Relaxed crystal structures

La2SF4 (R-3m), relaxed in HSE06:
{"group": "R-3m", "cell": {"a": 4.157, "c": 22.673}, "sites": [["La", "6c", 0, 0, 0.2457], ["S", "3a", 0, 0, 0], ["F", "6c", 0, 0, 0.1389], ["F", "6c", 0, 0, 0.4278]]}

La2SF4 (P-3m1), relaxed in HSE06:
{"group": "P-3m1", "cell": {"a": 4.289, "c": 9.671}, "sites": [["S", "1a", 0, 0, 0], ["La", "2d", "1/3", "2/3", 0.1922], ["F", "2d", "1/3", "2/3", 0.4022], ["F", "2d", "2/3", "1/3", 0.2135]]}

La2O2(SO4) (C2/c), relaxed in HSE06:
{"group": "C2/c", "cell": {"a": 14.401, "b": 4.288, "c": 8.391, "beta": 107.09}, "sites": [["La", "8f", 0.1679, 0.0052, 0.0838], ["S", "4e", 0, 0.4405, 0.25], ["O", "8f", 0.0008, 0.2381, 0.3933], ["O", "8f", 0.0884, 0.368, 0.7933], ["O", "8f", 0.2475, 0.4871, 0.6238]]}

BaLa2ZnO5 (I4/mcm), relaxed in HSE06:
{"group": "I4/mcm", "cell": {"a": 6.892, "c": 11.591}, "sites": [["Ba", "4a", 0, 0, 0.25], ["La", "8h", 0.1752, 0.6752, 0], ["Zn", "4b", 0, 0.5, 0.25], ["O", "4c", 0, 0, 0], ["O", "16l", 0.1451, 0.6451, 0.3668]]}

BaLa2ZnO5 (I4/mcm), relaxed in r2SCAN0:
{"group": "I4/mcm", "cell": {"a": 6.881, "c": 11.539}, "sites": [["Ba", "4a", 0, 0, 0.25], ["La", "8h", 0.1745, 0.6745, 0], ["Zn", "4b", 0, 0.5, 0.25], ["O", "4c", 0, 0, 0], ["O", "16l", 0.1447, 0.6447, 0.3663]]}

LaPdI (P-3m1), relaxed in HSE06:
{"group": "P-3m1", "cell": {"a": 4.463, "c": 12.242}, "sites": [["La", "2c", 0, 0, 0.1568], ["Pd", "2d", "1/3", "2/3", 0.0301], ["I", "2d", "1/3", "2/3", 0.6695]]}

LaBi3Te6 (P21/m), relaxed in HSE06:
{"group": "P2_1/m", "cell": {"a": 13.176, "b": 4.409, "c": 13.189, "beta": 109.22}, "sites": [["La", "2e", 0.1939, 0.25, 0.0418], ["Bi", "2e", 0.3418, 0.25, 0.4459], ["Bi", "2e", 0.6033, 0.25, 0.1474], ["Bi", "2e", 0.9599, 0.25, 0.6966], ["Te", "2e", 0.1224, 0.25, 0.4708], ["Te", "2e", 0.2371, 0.25, 0.8025], ["Te", "2e", 0.5707, 0.25, 0.3943], ["Te", "2e", 0.6046, 0.25, 0.9238], ["Te", "2e", 0.762, 0.25, 0.753], ["Te", "2e", 0.9712, 0.25, 0.1085]]}

LaBi3Te6 (R3m), relaxed in HSE06:
{"group": "R3m", "cell": {"a": 4.452, "c": 64.917}, "sites": [["Te", "3a", 0, 0, 0], ["La", "3a", 0, 0, 0.6931], ["Te", "3a", 0, 0, 0.3926], ["Bi", "3a", 0, 0, 0.0913], ["Te", "3a", 0, 0, 0.7832], ["Te", "3a", 0, 0, 0.5004], ["Bi", "3a", 0, 0, 0.1929], ["Te", "3a", 0, 0, 0.8902], ["Bi", "3a", 0, 0, 0.5883], ["Te", "3a", 0, 0, 0.2806]]}
